Relaxed surfaces of PtPd5SnSi2 (Pm)

Miller indices refer to the conventional cell with roughly a = 6.7 Å, b = 3.5 Å, c = 6.7 Å, beta = 120.0°. A slab's termination, or an adsorbate's site, needn't be the most stable one. Unless it was free, the lattice is the bulk crystal's, which may come from another functional.

A (21-1) slab with O added as an adsorbate (1 O, 15 Pd, 3 Pt, 6 Si and 3 Sn atoms), relaxed in RPBE with the first 16 atoms held:
28
Lattice="7.6906 0 0 1.4596 7.5954 0 0 0 20.3897" pbc="T T F"
Sn 7.637 3.273 5.853
Si 4.683 0.471 6.08
Pd 7.606 6.002 6.181
Pd 2.314 1.321 6.362
Pd 4.592 6.173 6.467
Pd 4.806 2.879 6.554
Pd 2.316 4.282 6.584
Si 2.282 6.67 6.99
Pt 6.946 0.976 7.066
Si 3.071 2.543 8.343
Sn 6.107 5.056 8.349
Pd 4.439 0.338 8.463
Pd 0.668 3.221 8.763
Pd 1.509 0.534 8.919
Pd 3.287 5.046 9.046
Pd 8.403 6.187 8.976
Pt 5.291 2.841 9.496
Si 6.918 1.059 9.567
Pd 2.774 2.441 10.784
Si 1.227 4.612 10.868
Pd 6.435 5.25 11.099
Sn 4.341 7.318 11.227
Pd 5.331 0.612 11.373
Pd 7.624 2.611 11.416
Pd 1.622 7.092 11.365
Si 5.007 3.298 11.874
Pt 3.383 4.96 11.884
O 5.801 2.398 12.961

A (21-1) slab with O added as an adsorbate (1 O, 15 Pd, 3 Pt, 6 Si and 3 Sn atoms), relaxed in RPBE with the first 14 atoms held:
28
Lattice="7.6906 0 0 1.4596 7.5954 0 0 0 20.3897" pbc="T T F"
Si 5.142 3.232 5.994
Pt 3.465 4.889 6.018
Pd 5.274 0.771 6.415
Pd 7.521 2.595 6.494
Pd 1.589 7.108 6.514
Sn 4.333 7.276 6.697
Pd 6.479 5.283 6.755
Si 1.257 4.608 6.987
Pd 2.718 2.419 7.087
Pt 5.242 2.858 8.343
Si 6.854 1.013 8.35
Pd 3.287 5.046 8.844
Pd 8.403 6.187 8.914
Pd 1.509 0.534 8.97
Pd 8.307 3.233 9.096
Pd 4.45 0.24 9.271
Si 3.04 2.609 9.537
Sn 6.044 5.074 9.608
Pt 6.921 0.974 10.796
Si 2.225 6.619 10.843
Pd 4.83 3.005 11.349
Pd 2.285 4.244 11.297
Pd 2.297 1.36 11.462
Pd 4.451 6.195 11.46
Si 4.652 0.668 11.739
Pd 7.694 5.916 11.735
Sn 7.645 3.215 12.104
O 6.131 7.143 12.922

A (21-1) slab with O added as an adsorbate (1 O, 15 Pd, 3 Pt, 6 Si and 3 Sn atoms), relaxed in RPBE with the first 16 atoms held:
28
Lattice="7.6906 0 0 1.4596 7.5954 0 0 0 20.3897" pbc="T T F"
Sn 7.637 3.273 5.853
Si 4.683 0.471 6.08
Pd 7.606 6.002 6.181
Pd 2.314 1.321 6.362
Pd 4.592 6.173 6.467
Pd 4.806 2.879 6.554
Pd 2.316 4.282 6.584
Si 2.282 6.67 6.99
Pt 6.946 0.976 7.066
Si 3.071 2.543 8.343
Sn 6.107 5.056 8.349
Pd 4.439 0.338 8.463
Pd 0.668 3.221 8.763
Pd 1.509 0.534 8.919
Pd 3.287 5.046 9.046
Pd 8.403 6.187 8.976
Pt 5.273 2.845 9.516
Si 6.908 1.025 9.551
Pd 2.777 2.35 10.749
Si 1.27 4.573 10.857
Pd 6.546 5.116 11.085
Sn 4.373 7.156 11.136
Pd 5.356 0.595 11.372
Pd 7.662 2.46 11.416
Pd 1.683 7.021 11.369
Si 5.374 2.965 11.958
Pt 3.343 4.822 11.969
O 4.531 3.573 13.212

A (21-1) slab (15 Pd, 3 Pt, 6 Si and 3 Sn atoms), relaxed in RPBE with the first 14 atoms held:
27
Lattice="7.6906 0 0 1.4596 7.5954 0 0 0 20.3897" pbc="T T F"
Si 5.142 3.232 5.994
Pt 3.465 4.889 6.018
Pd 5.274 0.771 6.415
Pd 7.521 2.595 6.494
Pd 1.589 7.108 6.514
Sn 4.333 7.276 6.697
Pd 6.479 5.283 6.755
Si 1.257 4.608 6.987
Pd 2.718 2.419 7.087
Pt 5.242 2.858 8.343
Si 6.854 1.013 8.35
Pd 3.287 5.046 8.844
Pd 8.403 6.187 8.914
Pd 1.509 0.534 8.97
Pd 4.447 0.222 9.112
Pd 8.299 3.245 9.109
Si 3.015 2.658 9.556
Sn 6.022 5.063 9.587
Pt 6.785 1.143 10.781
Si 2.1 6.858 10.972
Pd 2.154 4.477 11.284
Pd 4.434 6.388 11.287
Pd 4.655 3.082 11.351
Pd 2.122 1.516 11.507
Si 4.488 0.661 11.56
Pd 7.442 6.168 11.683
Sn 7.514 3.425 12.051

A (21-1) slab with CO added as an adsorbate (1 C, 1 O, 15 Pd, 3 Pt, 6 Si and 3 Sn atoms), relaxed in RPBE with the first 16 atoms held:
29
Lattice="7.6906 0 0 1.4596 7.5954 0 0 0 20.3897" pbc="T T F"
Sn 7.637 3.273 5.853
Si 4.683 0.471 6.08
Pd 7.606 6.002 6.181
Pd 2.314 1.321 6.362
Pd 4.592 6.173 6.467
Pd 4.806 2.879 6.554
Pd 2.316 4.282 6.584
Si 2.282 6.67 6.99
Pt 6.946 0.976 7.066
Si 3.071 2.543 8.343
Sn 6.107 5.056 8.349
Pd 4.439 0.338 8.463
Pd 0.668 3.221 8.763
Pd 1.509 0.534 8.919
Pd 3.287 5.046 9.046
Pd 8.403 6.187 8.976
Pt 5.305 2.82 9.405
Si 6.916 1.016 9.587
Pd 2.787 2.482 10.759
Si 1.242 4.616 10.861
Pd 6.471 5.27 11.105
Sn 4.378 7.246 11.066
Pd 7.542 2.609 11.401
Pd 1.619 7.12 11.364
Pd 5.293 0.777 11.453
Si 5.145 3.228 11.758
Pt 3.403 4.913 12.051
C 3.214 5.178 13.92
O 3.084 5.307 15.063

A (21-1) slab with CO added as an adsorbate (1 C, 1 O, 15 Pd, 3 Pt, 6 Si and 3 Sn atoms), relaxed in RPBE with the first 16 atoms held:
29
Lattice="7.6906 0 0 1.4596 7.5954 0 0 0 20.3897" pbc="T T F"
Sn 7.637 3.273 5.853
Si 4.683 0.471 6.08
Pd 7.606 6.002 6.181
Pd 2.314 1.321 6.362
Pd 4.592 6.173 6.467
Pd 4.806 2.879 6.554
Pd 2.316 4.282 6.584
Si 2.282 6.67 6.99
Pt 6.946 0.976 7.066
Si 3.071 2.543 8.343
Sn 6.107 5.056 8.349
Pd 4.439 0.338 8.463
Pd 0.668 3.221 8.763
Pd 1.509 0.534 8.919
Pd 3.287 5.046 9.046
Pd 8.403 6.187 8.976
Pt 5.283 2.821 9.435
Si 6.904 1.052 9.545
Pd 2.775 2.473 10.793
Si 1.247 4.634 10.871
Pd 6.412 5.353 11.111
Sn 4.321 7.366 11.285
Pd 7.516 2.698 11.413
Pd 1.521 7.223 11.434
Pd 5.302 0.888 11.648
Si 5.082 3.37 11.77
Pt 3.386 4.995 11.901
C 6.666 0.117 13.08
O 6.639 0.038 14.246

A (21-1) slab with CO added as an adsorbate (1 C, 1 O, 15 Pd, 3 Pt, 6 Si and 3 Sn atoms), relaxed in RPBE with the first 16 atoms held:
29
Lattice="7.6906 0 0 1.4596 7.5954 0 0 0 20.3897" pbc="T T F"
Sn 7.637 3.273 5.853
Si 4.683 0.471 6.08
Pd 7.606 6.002 6.181
Pd 2.314 1.321 6.362
Pd 4.592 6.173 6.467
Pd 4.806 2.879 6.554
Pd 2.316 4.282 6.584
Si 2.282 6.67 6.99
Pt 6.946 0.976 7.066
Si 3.071 2.543 8.343
Sn 6.107 5.056 8.349
Pd 4.439 0.338 8.463
Pd 0.668 3.221 8.763
Pd 1.509 0.534 8.919
Pd 3.287 5.046 9.046
Pd 8.403 6.187 8.976
Pt 5.3 2.826 9.419
Si 6.896 1.016 9.56
Pd 2.788 2.381 10.779
Si 1.287 4.525 10.851
Sn 4.42 7.18 11.041
Pd 6.496 5.208 11.111
Pd 7.559 2.554 11.409
Pd 5.289 0.764 11.454
Pd 1.585 7.083 11.48
Si 5.13 3.206 11.791
Pt 3.464 4.864 11.877
C 1.538 7.339 13.382
O 1.48 7.478 14.525
